Relaxed structures: P21 HfZrO4(001) [ferroelectric hafnia (100)] on Fm-3m Xe(111)

3 cells of HfZrO4(001) on 5 of Xe(111), with [110] along [1-21]; the film is strained by +5.0% and +1.0% in the plane and −1.8% along its normal. The learned potential PET-MAD placed the film on the substrate, for up to three pairs of terminations. DFT then relaxed up to 6 Å on each side of the interface, with the rest of the substrate held and the rest of the film rigid, and the same atoms of each slab alone.

The interface (24 Hf, 96 O, 30 Xe and 24 Zr atoms), relaxed in r2SCAN+rVV10:
174
Lattice="0 7.4966 0 -10.8204 -3.7483 0 0 0 56" pbc="T T F"
Xe -8.665 -2.508 7.497
Xe -6.501 1.241 7.497
Xe -2.173 1.24 7.497
Xe -4.337 4.989 7.497
Xe -0.009 4.989 7.497
Xe -6.504 -1.25 11.111
Xe -8.668 2.498 11.111
Xe -4.34 2.498 11.111
Xe -0.012 2.498 11.111
Xe -2.176 6.246 11.111
Xe -8.656 0 14.721
Xe -4.328 0 14.721
Xe 0 0 14.721
Xe -6.492 3.748 14.721
Xe -2.164 3.748 14.721
Xe -8.656 -2.499 18.255
Xe -6.492 1.249 18.255
Xe -2.164 1.249 18.255
Xe -4.328 4.998 18.255
Xe 0 4.998 18.255
Xe -10.791 -1.329 21.855
Xe -6.435 -1.317 21.884
Xe -8.605 2.436 21.939
Xe -4.303 2.457 21.899
Xe -2.091 6.198 21.882
Xe -8.619 -0.211 25.378
Xe -2.194 3.687 25.448
Xe -4.188 -0.092 25.478
Xe -6.493 3.548 25.709
Xe -10.674 3.595 25.723
O -8.677 1.71 28.354
O -1.466 1.713 28.356
O -5.067 5.458 28.357
O -8.604 -1.987 28.575
O -4.996 1.761 28.577
O -1.392 5.512 28.577
Hf -10.541 -2.034 29.277
Hf -6.933 1.723 29.278
Hf -3.325 5.466 29.282
Hf -6.814 -2.005 29.447
Hf -10.421 1.744 29.446
Hf -3.208 1.743 29.449
O -10.383 -0.221 30.212
O -3.167 -0.22 30.219
O -6.646 -0.071 30.163
O -6.773 3.53 30.22
O -10.25 3.675 30.169
O -3.036 3.675 30.171
O -8.502 1.697 30.914
O -1.286 1.695 30.915
O -4.896 5.445 30.916
O -8.057 -1.949 31.246
O -4.451 1.8 31.248
O -0.843 5.547 31.246
Zr -4.679 -0.212 31.854
Zr -8.286 3.537 31.854
Zr -1.073 3.536 31.852
Zr -8.253 -0.079 32.041
Zr -1.039 -0.08 32.043
Zr -4.646 3.67 32.043
O -10.009 -3.26 32.727
O -6.403 0.489 32.726
O -2.796 4.237 32.727
O -10.192 0 33.041
O -2.979 0 33.044
O -6.586 3.749 33.044
O -8.399 1.929 33.434
O -1.185 1.929 33.434
O -4.791 5.677 33.434
O -8.149 -1.357 33.847
O -4.542 2.391 33.847
O -0.936 6.139 33.847
Hf -10.132 -1.928 34.405
Hf -6.525 1.82 34.405
Hf -2.918 5.568 34.405
Hf -6.425 -2.059 34.718
Hf -10.031 1.69 34.718
Hf -2.818 1.69 34.718
O -5.912 0.029 35.252
O -9.519 3.777 35.252
O -2.305 3.777 35.252
O -9.971 -0.228 35.73
O -2.757 -0.228 35.73
O -6.364 3.52 35.73
O -8.17 1.651 35.932
O -0.956 1.651 35.932
O -4.563 5.399 35.932
O -7.69 -1.844 36.421
O -4.083 1.904 36.421
O -0.477 5.652 36.421
Zr -4.632 -0.181 36.969
Zr -8.239 3.567 36.969
Zr -1.025 3.567 36.969
Zr -8.329 -0.061 37.274
Zr -1.115 -0.061 37.274
Zr -4.722 3.688 37.274
O -9.956 -3.19 37.843
O -6.349 0.558 37.843
O -2.742 4.306 37.843
O -10.2 0.041 38.335
O -2.987 0.041 38.335
O -6.593 3.79 38.335
O -8.404 1.924 38.522
O -1.19 1.924 38.522
O -4.797 5.672 38.522
O -8.148 -1.358 38.998
O -4.542 2.39 38.998
O -0.935 6.139 38.998
Hf -10.131 -1.929 39.557
Hf -6.524 1.819 39.557
Hf -2.917 5.568 39.557
Hf -6.424 -2.059 39.87
Hf -10.031 1.689 39.87
Hf -2.817 1.689 39.87
O -5.911 0.028 40.404
O -9.518 3.776 40.404
O -2.305 3.777 40.404
O -9.97 -0.229 40.881
O -2.756 -0.229 40.881
O -6.363 3.519 40.881
O -8.169 1.65 41.084
O -0.956 1.65 41.084
O -4.562 5.398 41.084
O -7.689 -1.845 41.573
O -4.083 1.903 41.573
O -0.476 5.651 41.573
Zr -4.631 -0.182 42.121
Zr -8.238 3.566 42.121
Zr -1.024 3.566 42.121
Zr -8.328 -0.061 42.426
Zr -1.115 -0.062 42.426
Zr -4.721 3.687 42.426
O -9.955 -3.191 42.994
O -6.348 0.557 42.994
O -2.741 4.306 42.994
O -10.182 0.052 43.415
O -2.968 0.052 43.415
O -6.575 3.8 43.415
O -8.388 1.925 43.778
O -1.174 1.925 43.778
O -4.781 5.674 43.778
O -8.165 -1.43 44.13
O -4.558 2.318 44.13
O -0.951 6.067 44.13
Hf -10.098 -1.925 44.748
Hf -6.491 1.823 44.748
Hf -2.884 5.571 44.748
Hf -6.441 -2.031 45.029
Hf -10.048 1.717 45.029
Hf -2.834 1.717 45.029
O -6.165 0.009 45.635
O -9.772 3.757 45.635
O -2.558 3.757 45.635
O -10.008 -0.172 45.9
O -2.794 -0.172 45.9
O -6.401 3.576 45.9
O -8.263 1.733 46.498
O -1.049 1.733 46.498
O -4.656 5.481 46.498
O -7.954 -1.938 46.717
O -4.347 1.811 46.717
O -0.74 5.559 46.717
Zr -4.629 -0.097 47.409
Zr -8.236 3.651 47.409
Zr -1.022 3.651 47.409
Zr -8.308 -0.098 47.491
Zr -1.095 -0.098 47.491
Zr -4.702 3.651 47.491
O -6.417 -0.023 48.318
O -10.024 3.725 48.318
O -2.811 3.725 48.318
O -10.047 -0.146 48.463
O -2.833 -0.146 48.463
O -6.44 3.603 48.463

The strained slab of P21 HfZrO4(001) [ferroelectric hafnia (100)] alone (24 Hf, 96 O and 24 Zr atoms), relaxed in r2SCAN+rVV10:
144
Lattice="0 7.4966 0 -10.8204 -3.7483 0 0 0 33.6" pbc="T T F"
O -8.682 1.722 6.746
O -1.468 1.721 6.746
O -5.075 5.469 6.746
O -8.614 -1.978 6.968
O -5.008 1.771 6.968
O -1.401 5.519 6.968
Hf -10.549 -2.021 7.675
Hf -6.942 1.728 7.675
Hf -3.336 5.476 7.675
Hf -6.823 -1.995 7.838
Hf -10.43 1.754 7.838
Hf -3.216 1.754 7.838
O -10.388 -0.208 8.605
O -3.174 -0.208 8.605
O -6.66 -0.065 8.563
O -6.78 3.541 8.606
O -10.267 3.684 8.564
O -3.052 3.684 8.563
O -8.501 1.707 9.314
O -1.287 1.707 9.313
O -4.894 5.455 9.314
O -8.058 -1.942 9.641
O -4.452 1.806 9.641
O -0.845 5.555 9.641
Zr -4.659 -0.204 10.253
Zr -8.266 3.544 10.253
Zr -1.053 3.544 10.253
Zr -8.23 -0.069 10.437
Zr -1.016 -0.069 10.437
Zr -4.624 3.679 10.437
O -9.991 -3.254 11.125
O -6.384 0.494 11.124
O -2.777 4.242 11.125
O -10.173 0.007 11.439
O -2.959 0.007 11.439
O -6.566 3.756 11.439
O -8.376 1.934 11.832
O -1.162 1.934 11.832
O -4.769 5.682 11.832
O -8.126 -1.35 12.245
O -4.519 2.398 12.245
O -0.913 6.146 12.245
Hf -10.109 -1.921 12.803
Hf -6.502 1.827 12.803
Hf -2.895 5.575 12.803
Hf -6.402 -2.052 13.116
Hf -10.009 1.696 13.116
Hf -2.795 1.696 13.116
O -5.889 0.036 13.65
O -9.496 3.784 13.65
O -2.283 3.784 13.65
O -9.948 -0.221 14.127
O -2.734 -0.221 14.127
O -6.341 3.527 14.127
O -8.147 1.658 14.33
O -0.934 1.658 14.33
O -4.54 5.406 14.33
O -7.667 -1.838 14.819
O -4.06 1.911 14.819
O -0.454 5.659 14.819
Zr -4.609 -0.174 15.367
Zr -8.216 3.574 15.367
Zr -1.002 3.574 15.367
Zr -8.306 -0.054 15.672
Zr -1.093 -0.054 15.672
Zr -4.699 3.695 15.672
O -9.933 -3.184 16.241
O -6.326 0.565 16.241
O -2.719 4.313 16.241
O -10.177 0.048 16.733
O -2.964 0.048 16.733
O -6.571 3.796 16.733
O -8.381 1.931 16.92
O -1.167 1.931 16.92
O -4.774 5.679 16.92
O -8.126 -1.351 17.396
O -4.519 2.397 17.396
O -0.912 6.145 17.396
Hf -10.108 -1.922 17.954
Hf -6.501 1.826 17.954
Hf -2.894 5.574 17.954
Hf -6.401 -2.053 18.268
Hf -10.008 1.696 18.268
Hf -2.794 1.696 18.268
O -5.889 0.035 18.801
O -9.495 3.783 18.801
O -2.282 3.783 18.801
O -9.947 -0.222 19.279
O -2.733 -0.222 19.279
O -6.34 3.526 19.279
O -8.146 1.657 19.481
O -0.933 1.657 19.481
O -4.54 5.405 19.481
O -7.666 -1.838 19.971
O -4.06 1.91 19.971
O -0.453 5.658 19.971
Zr -4.608 -0.175 20.518
Zr -8.215 3.573 20.518
Zr -1.001 3.573 20.518
Zr -8.305 -0.055 20.823
Zr -1.092 -0.055 20.823
Zr -4.699 3.694 20.823
O -9.932 -3.184 21.392
O -6.325 0.564 21.392
O -2.718 4.312 21.392
O -10.159 0.059 21.813
O -2.945 0.059 21.813
O -6.552 3.807 21.813
O -8.365 1.932 22.176
O -1.151 1.932 22.176
O -4.758 5.68 22.176
O -8.142 -1.423 22.527
O -4.535 2.325 22.527
O -0.928 6.073 22.527
Hf -10.075 -1.918 23.146
Hf -6.468 1.83 23.146
Hf -2.861 5.578 23.146
Hf -6.418 -2.025 23.427
Hf -10.025 1.724 23.427
Hf -2.811 1.724 23.427
O -6.142 0.015 24.032
O -9.749 3.764 24.032
O -2.536 3.764 24.032
O -9.985 -0.165 24.298
O -2.772 -0.165 24.298
O -6.378 3.583 24.298
O -8.24 1.739 24.896
O -1.027 1.739 24.896
O -4.633 5.488 24.896
O -7.931 -1.931 25.114
O -4.324 1.817 25.114
O -0.718 5.566 25.114
Zr -4.606 -0.09 25.807
Zr -8.213 3.658 25.807
Zr -0.999 3.658 25.807
Zr -8.286 -0.091 25.889
Zr -1.072 -0.091 25.889
Zr -4.679 3.657 25.889
O -6.394 -0.017 26.716
O -10.001 3.732 26.716
O -2.788 3.732 26.716
O -10.024 -0.139 26.86
O -2.811 -0.139 26.86
O -6.417 3.609 26.86

The interface (24 Hf, 96 O, 30 Xe and 24 Zr atoms), relaxed in r2SCAN+rVV10:
174
Lattice="0 7.4966 0 -10.8204 -3.7483 0 0 0 56" pbc="T T F"
Xe -8.665 -2.508 7.477
Xe -6.501 1.241 7.477
Xe -2.173 1.24 7.477
Xe -4.337 4.989 7.477
Xe -0.009 4.989 7.477
Xe -6.504 -1.25 11.09
Xe -8.668 2.498 11.09
Xe -4.34 2.498 11.09
Xe -0.012 2.498 11.09
Xe -2.176 6.246 11.09
Xe -8.656 0 14.7
Xe -4.328 0 14.7
Xe 0 0 14.7
Xe -6.492 3.748 14.7
Xe -2.164 3.748 14.7
Xe -8.656 -2.499 18.234
Xe -6.492 1.249 18.234
Xe -2.164 1.249 18.234
Xe -4.328 4.998 18.234
Xe 0 4.998 18.234
Xe -6.449 -1.101 21.819
Xe -8.629 2.609 21.85
Xe -4.262 2.613 21.848
Xe -10.764 -1.142 21.887
Xe -2.131 6.362 21.9
Xe -6.428 4.001 25.287
Xe -0.003 0.178 25.531
Xe -2.022 3.932 25.517
Xe -8.525 0.243 25.605
Xe -4.344 0.244 25.606
O -10.027 -1.517 28.337
O -6.416 2.224 28.331
O -2.805 5.982 28.337
O -6.406 -1.617 28.489
O -10.011 2.13 28.501
O -2.801 2.132 28.499
Zr -10.036 -3.323 29.162
Zr -6.424 0.423 29.16
Zr -2.812 4.177 29.162
Zr -10.004 0.331 29.317
Zr -2.797 0.334 29.316
Zr -6.401 4.08 29.312
O -8.146 0.086 30.114
O -4.679 0.1 30.126
O -0.938 0.09 30.112
O -4.541 3.841 30.105
O -8.285 3.854 30.118
O -1.068 3.851 30.125
O -10.038 -2.033 30.985
O -6.43 1.719 30.983
O -2.822 5.463 30.985
O -9.991 1.338 31.238
O -2.781 1.339 31.237
O -6.386 5.086 31.233
Hf -8.31 -2.52 31.939
Hf -4.704 1.229 31.941
Hf -1.095 4.977 31.942
Hf -8.149 1.197 32.063
Hf -0.937 1.197 32.064
Hf -4.543 4.946 32.062
O -7.796 -0.701 32.727
O -4.192 3.049 32.726
O -0.584 6.797 32.727
O -4.54 -0.539 33.018
O -8.146 3.21 33.017
O -0.932 3.209 33.019
O -9.948 -2.445 33.459
O -6.341 1.303 33.459
O -2.734 5.052 33.46
O -9.458 1.085 33.851
O -2.245 1.085 33.851
O -5.852 4.833 33.851
Zr -6.4 -0.578 34.398
Zr -10.007 3.17 34.398
Zr -2.793 3.17 34.398
Zr -10.097 -0.699 34.704
Zr -2.884 -0.699 34.704
Zr -6.49 3.049 34.704
O -8.117 -1.317 35.272
O -4.51 2.431 35.272
O -0.903 6.179 35.272
O -4.755 -0.801 35.764
O -8.362 2.947 35.764
O -1.148 2.947 35.764
O -10.172 -2.683 35.952
O -6.565 1.065 35.952
O -2.958 4.813 35.952
O -9.917 0.599 36.428
O -2.703 0.599 36.428
O -6.31 4.347 36.428
Hf -8.292 -2.579 36.986
Hf -4.686 1.17 36.986
Hf -1.079 4.918 36.986
Hf -8.192 1.3 37.299
Hf -0.979 1.3 37.299
Hf -4.585 5.048 37.299
O -7.68 -0.788 37.833
O -4.073 2.961 37.833
O -0.466 6.709 37.833
O -4.524 -0.53 38.311
O -8.131 3.218 38.311
O -0.918 3.218 38.311
O -9.938 -2.409 38.513
O -6.331 1.339 38.513
O -2.724 5.087 38.513
O -9.458 1.086 39.002
O -2.244 1.086 39.002
O -5.851 4.834 39.002
Zr -6.399 -0.577 39.55
Zr -10.006 3.171 39.55
Zr -2.792 3.171 39.55
Zr -10.097 -0.698 39.855
Zr -2.883 -0.698 39.855
Zr -6.49 3.05 39.855
O -8.116 -1.317 40.424
O -4.509 2.432 40.424
O -0.902 6.18 40.424
O -4.754 -0.8 40.916
O -8.361 2.948 40.916
O -1.147 2.948 40.916
O -10.171 -2.683 41.103
O -6.564 1.066 41.103
O -2.958 4.814 41.103
O -9.916 0.599 41.58
O -2.702 0.599 41.58
O -6.309 4.348 41.58
Hf -8.292 -2.578 42.138
Hf -4.685 1.17 42.138
Hf -1.078 4.919 42.138
Hf -8.191 1.301 42.451
Hf -0.978 1.301 42.451
Hf -4.585 5.049 42.451
O -7.679 -0.787 42.985
O -4.072 2.961 42.985
O -0.465 6.71 42.985
O -4.515 -0.557 43.371
O -8.122 3.191 43.371
O -0.908 3.191 43.371
O -9.929 -2.415 43.799
O -6.322 1.333 43.799
O -2.715 5.081 43.799
O -9.548 1.183 44.121
O -2.334 1.183 44.121
O -5.941 4.932 44.121
Zr -6.328 -0.673 44.784
Zr -9.934 3.075 44.784
Zr -2.721 3.075 44.784
Zr -10.07 -0.649 44.898
Zr -2.856 -0.649 44.898
Zr -6.463 3.099 44.898
O -8.156 -0.505 45.656
O -4.549 3.244 45.656
O -0.942 6.992 45.656
O -4.59 -0.194 45.857
O -8.197 3.554 45.857
O -0.983 3.554 45.857
O -6.329 -1.754 46.793
O -10.031 -1.742 46.776
O -9.936 1.994 46.793
O -6.424 2.006 46.776
O -2.722 1.994 46.793
O -2.817 5.755 46.776
Hf -8.169 -1.468 47.574
Hf -4.562 2.28 47.574
Hf -0.955 6.028 47.574
Hf -4.584 -1.404 47.681
Hf -8.191 2.344 47.681
Hf -0.977 2.344 47.681
O -8.174 0.343 48.382
O -0.961 0.343 48.382
O -4.568 4.091 48.382
O -4.58 0.408 48.498
O -8.187 4.157 48.498
O -0.974 4.157 48.498

The strained slab of P21 HfZrO4(001) [ferroelectric hafnia (100)] alone (24 Hf, 96 O and 24 Zr atoms), relaxed in r2SCAN+rVV10:
144
Lattice="0 7.4966 0 -10.8204 -3.7483 0 0 0 33.6" pbc="T T F"
O -10.019 -1.52 6.719
O -6.413 2.23 6.719
O -2.805 5.978 6.719
O -6.4 -1.606 6.88
O -10.007 2.142 6.88
O -2.793 2.143 6.88
Zr -10.026 -3.315 7.559
Zr -6.419 0.435 7.559
Zr -2.812 4.183 7.559
Zr -10.002 0.341 7.699
Zr -2.789 0.342 7.698
Zr -6.396 4.091 7.699
O -8.148 0.093 8.499
O -4.668 0.11 8.511
O -0.935 0.093 8.499
O -4.542 3.842 8.499
O -8.274 3.858 8.512
O -1.061 3.858 8.511
O -10.033 -2.029 9.374
O -6.426 1.719 9.374
O -2.819 5.467 9.374
O -9.988 1.351 9.62
O -2.774 1.351 9.62
O -6.381 5.1 9.62
Hf -8.303 -2.512 10.329
Hf -4.697 1.236 10.329
Hf -1.09 4.984 10.329
Hf -8.148 1.204 10.453
Hf -0.934 1.204 10.453
Hf -4.541 4.952 10.453
O -7.795 -0.693 11.117
O -4.188 3.055 11.117
O -0.581 6.804 11.117
O -4.533 -0.531 11.406
O -8.14 3.218 11.406
O -0.927 3.218 11.406
O -9.943 -2.437 11.847
O -6.337 1.311 11.847
O -2.73 5.059 11.847
O -9.452 1.094 12.24
O -2.239 1.094 12.24
O -5.845 4.842 12.24
Zr -6.394 -0.57 12.788
Zr -10 3.179 12.788
Zr -2.787 3.179 12.788
Zr -10.091 -0.69 13.093
Zr -2.877 -0.69 13.093
Zr -6.484 3.058 13.093
O -8.111 -1.309 13.662
O -4.504 2.44 13.662
O -0.897 6.188 13.662
O -4.749 -0.792 14.154
O -8.355 2.956 14.154
O -1.142 2.956 14.154
O -10.166 -2.675 14.341
O -6.559 1.074 14.341
O -2.952 4.822 14.341
O -9.91 0.607 14.817
O -2.697 0.607 14.817
O -6.303 4.356 14.817
Hf -8.286 -2.57 15.376
Hf -4.679 1.178 15.376
Hf -1.073 4.927 15.376
Hf -8.186 1.309 15.689
Hf -0.972 1.309 15.689
Hf -4.579 5.057 15.689
O -7.673 -0.779 16.223
O -4.067 2.969 16.223
O -0.46 6.718 16.223
O -4.518 -0.522 16.7
O -8.125 3.227 16.7
O -0.911 3.227 16.7
O -9.931 -2.401 16.902
O -6.324 1.348 16.902
O -2.718 5.096 16.902
O -9.451 1.095 17.392
O -2.238 1.095 17.392
O -5.845 4.843 17.392
Zr -6.393 -0.569 17.939
Zr -10 3.18 17.939
Zr -2.786 3.18 17.939
Zr -10.09 -0.689 18.245
Zr -2.877 -0.689 18.245
Zr -6.483 3.059 18.245
O -8.11 -1.308 18.813
O -4.503 2.44 18.813
O -0.896 6.189 18.813
O -4.748 -0.791 19.305
O -8.355 2.957 19.305
O -1.141 2.957 19.305
O -10.165 -2.674 19.493
O -6.558 1.075 19.493
O -2.951 4.823 19.493
O -9.909 0.608 19.969
O -2.696 0.608 19.969
O -6.303 4.357 19.969
Hf -8.285 -2.569 20.527
Hf -4.678 1.179 20.527
Hf -1.072 4.927 20.527
Hf -8.185 1.31 20.84
Hf -0.971 1.31 20.84
Hf -4.578 5.058 20.84
O -7.673 -0.778 21.374
O -4.066 2.97 21.374
O -0.459 6.719 21.374
O -4.509 -0.548 21.761
O -8.116 3.2 21.761
O -0.902 3.2 21.761
O -9.922 -2.406 22.188
O -6.316 1.342 22.188
O -2.709 5.09 22.188
O -9.541 1.192 22.511
O -2.328 1.192 22.511
O -5.935 4.941 22.511
Zr -6.321 -0.665 23.174
Zr -9.928 3.084 23.174
Zr -2.715 3.084 23.174
Zr -10.063 -0.641 23.287
Zr -2.85 -0.641 23.287
Zr -6.457 3.108 23.287
O -8.149 -0.496 24.045
O -4.543 3.253 24.045
O -0.936 7.001 24.045
O -4.584 -0.185 24.247
O -8.19 3.563 24.247
O -0.977 3.563 24.247
O -10.025 -1.733 25.165
O -6.323 -1.745 25.182
O -9.93 2.003 25.182
O -6.418 2.015 25.165
O -2.716 2.003 25.182
O -2.811 5.764 25.165
Hf -8.163 -1.46 25.963
Hf -4.556 2.289 25.963
Hf -0.949 6.037 25.963
Hf -4.578 -1.395 26.07
Hf -8.185 2.353 26.07
Hf -0.971 2.353 26.07
O -8.168 0.352 26.772
O -0.955 0.352 26.772
O -4.561 4.1 26.772
O -4.574 0.417 26.888
O -8.181 4.165 26.888
O -0.967 4.165 26.888
